Relaxed structures from a DFT study of S substituting for Ru at the metastable form of the coincidence interface of RuAl(110) with O-terminated α-quartz SiO2(0001)

They can include metastable forms and reference structures, such as a clean host or a free molecule. Learned potentials proposed many of the starting structures, and made any amorphous part.

A slab (Al66O72Ru65SSi30, net moment 4.1 μB), relaxed in r2SCAN with the first 38 atoms held:
234
Lattice="0 8.4365 0 -14.9137 0 0 0 0 36.83" pbc="T T F"
Si -7.109 1.477 15.143
Si -12.149 1.539 15.18
Si -4.589 5.694 15.153
Si -9.642 5.775 15.157
Si -14.53 5.957 15.245
Si -2.191 1.655 15.305
O -5.841 2.028 15.995
O -3.254 6.054 16.011
O -13.243 0.809 16.136
O -10.845 1.827 16.102
O -10.687 4.999 16.139
O -5.65 5.104 16.231
O -13.221 6.101 16.18
O -8.434 6.204 16.172
O -8.008 0.705 16.287
O -0.905 1.721 16.315
O -3.345 1.263 16.419
O -0.666 5.483 16.441
Al -2.251 5.518 17.443
Al -5.066 1.272 17.483
Al -14.29 1.354 17.501
Ru -9.938 3.483 17.603
Ru -6.444 3.463 17.618
Al -10.987 1.09 17.748
Al -8.128 5.328 17.744
Al -11.145 5.762 17.732
Ru -9.379 7.643 17.661
Ru -12.75 7.711 17.687
Ru -3.587 7.673 17.713
Al -8.199 1.656 17.82
Ru -0.695 3.489 17.815
Al -14.022 5.457 17.786
Ru -6.732 7.784 17.778
Al -2.129 1.328 17.915
Ru -3.637 3.45 17.902
Al -5.231 5.747 17.865
Ru -0.716 7.587 17.907
Ru -12.616 3.34 17.99
O -3.821 2.891 6.539
O -10.695 7.763 6.498
O -8.73 2.831 6.587
O -1.264 7.031 6.573
O -6.331 7.067 6.593
O -13.5 3.03 6.667
O -9.628 2.009 7.649
O -4.757 2.112 7.599
O -12.021 5.123 7.563
O -2.283 6.342 7.617
O -7.226 6.278 7.684
O -12.546 6.458 7.764
Si -13.149 3.913 7.93
Si -11.301 7.563 7.98
Si -8.736 3.276 8.14
Si -3.82 3.349 8.089
Si -6.302 7.537 8.138
Si -1.307 7.547 8.105
O -1.893 0.547 8.483
O -12.092 0.377 8.633
O -4.467 4.713 8.588
O -6.963 0.451 8.655
O -9.455 4.583 8.674
O -14.401 4.665 8.665
O -12.457 2.996 9.1
O -7.484 2.982 9.123
O -2.606 3 9.09
O -10.188 7.08 9.073
O -5.051 7.22 9.111
O -0.147 7.214 9.167
Si -12.056 1.57 9.706
Si -2.029 1.614 9.683
Si -4.546 5.822 9.748
Si -6.997 1.593 9.787
Si -14.494 5.814 9.769
Si -9.588 5.757 9.759
O -10.559 1.694 10.327
O -0.613 1.908 10.381
O -8.133 6.031 10.435
O -5.542 1.826 10.46
O -13.072 6.061 10.487
O -3.117 6.085 10.458
O -3.045 1.03 10.81
O -8.037 1.142 10.942
O -13.061 1.202 10.948
O -5.604 5.307 10.86
O -0.61 5.37 10.947
O -10.581 5.28 10.956
Si -9.538 1.324 11.506
Si -4.47 1.254 11.524
Si -7.06 5.505 11.522
Si -14.527 1.446 11.556
Si -12.029 5.562 11.597
Si -2.06 5.598 11.579
O -4.972 8.287 12.148
O -7.488 4.095 12.196
O -2.527 4.18 12.2
O -9.948 8.375 12.235
O -0.192 0.1 12.255
O -12.523 4.219 12.347
O -9.568 2.527 12.596
O -4.301 2.311 12.748
O -14.514 2.571 12.731
O -6.952 6.622 12.693
O -11.963 6.726 12.717
O -2 6.704 12.777
Si -8.537 3.542 13.297
Si -3.448 3.536 13.341
Si -5.947 7.715 13.303
Si -10.984 7.83 13.34
Si -13.544 3.64 13.443
Si -1.097 7.883 13.409
O -6.798 0.495 13.923
O -11.862 0.62 13.9
O -4.43 4.652 13.942
O -9.295 4.821 13.919
O -14.431 4.823 14.111
O -2.048 0.527 14.164
O -7.825 2.78 14.526
O -5.09 7.087 14.512
O -2.517 3.05 14.592
O -10.2 7.173 14.586
O -0.129 7.316 14.581
O -12.749 2.947 14.667
Ru -6.615 1.347 19.708
Ru -12.629 1.455 19.654
Ru -3.617 5.54 19.721
Ru -9.62 5.591 19.742
Ru -0.625 1.334 19.805
Ru -9.634 1.36 19.781
Ru -3.714 1.393 19.789
Al -8.135 3.477 19.764
Ru -12.594 5.539 19.768
Ru -6.675 5.599 19.784
Ru -0.726 5.641 19.751
Al -11.117 7.683 19.751
Al -5.128 7.685 19.804
Al -14.214 3.523 19.937
Al -10.999 3.501 19.916
Al -5.223 3.5 19.858
Al -2.124 3.451 19.9
Al -14.033 7.692 19.858
Al -8.158 7.697 19.857
Al -2.237 7.737 19.884
Al -8.114 1.348 21.877
Al -14.078 1.365 21.925
Al -11.138 1.379 21.884
Al -5.175 1.374 21.911
Al -2.176 1.357 21.899
Ru -12.608 3.482 21.935
Ru -9.586 3.467 21.943
Ru -6.672 3.484 21.919
Ru -3.667 3.471 21.933
Al -14.113 5.589 21.906
Al -11.096 5.575 21.903
Al -8.163 5.606 21.905
Al -5.139 5.576 21.88
Al -2.176 5.59 21.927
Ru -12.588 7.687 21.895
Ru -9.652 7.702 21.903
Ru -6.634 7.688 21.911
Ru -3.677 7.692 21.925
Ru -0.67 7.693 21.928
Ru -0.694 3.472 21.984
Ru -12.603 1.361 24.015
Ru -9.634 1.372 24.007
Ru -6.645 1.372 24.013
Ru -3.658 1.365 24.02
Ru -0.69 1.365 24.025
Al -11.116 3.476 24.034
Al -5.155 3.473 24.03
Ru -12.607 5.574 24.017
Ru -9.628 5.577 24.048
Ru -6.653 5.574 24.015
Ru -3.67 5.586 24.02
Ru -0.674 5.577 24.041
Al -14.092 7.689 24.029
Al -11.133 7.686 24.019
Al -8.148 7.694 23.993
Al -5.15 7.694 24.013
Al -2.163 7.686 24.031
Al -14.088 3.469 24.064
Al -8.133 3.474 24.069
Al -2.19 3.477 24.076
Al -14.106 1.357 26.102
Al -11.126 1.367 26.1
Al -8.122 1.359 26.069
Al -5.15 1.375 26.114
Al -2.182 1.367 26.149
Al -5.168 5.576 26.104
Ru -12.619 7.683 26.144
Ru -9.655 7.699 26.109
Ru -6.629 7.687 26.084
Ru -3.661 7.699 26.12
Ru -0.68 7.674 26.144
Ru -12.579 3.473 26.16
Ru -9.584 3.477 26.212
Ru -6.677 3.48 26.2
Ru -3.695 3.47 26.158
Ru -0.681 3.471 26.166
Al -14.066 5.572 26.154
Al -11.134 5.578 26.152
Al -8.137 5.59 26.163
Al -2.203 5.573 26.15
Al -8.124 7.728 28.031
Ru -9.633 1.355 28.211
Ru -6.653 1.374 28.215
Al -14.064 3.465 28.186
Al -2.178 3.483 28.176
Al -14.079 7.674 28.211
Al -11.207 7.703 28.242
Al -5.112 7.694 28.169
Al -2.211 7.682 28.17
Ru -0.66 1.328 28.302
Ru -12.602 1.364 28.269
Al -11.034 3.481 28.256
Al -5.223 3.482 28.289
Ru -6.596 5.646 28.302
Ru -3.723 5.562 28.292
Ru -0.663 5.594 28.287
Ru -9.656 5.678 28.285
Ru -3.693 1.397 28.357
Ru -8.116 3.53 28.435
Ru -12.56 5.573 28.414
Al -2.22 5.568 30.129
Ru -6.911 7.624 30.148
Al -5.235 1.009 30.222
Al -2.137 1.38 30.165
Al -8.172 1.572 30.22
Al -14.102 1.657 30.244
Al -8.157 5.323 30.242
Ru -9.422 7.744 30.169
Ru -11.035 1.246 30.25
Ru -12.445 3.394 30.34
Al -14.325 5.124 30.279
S -12.235 5.68 30.842
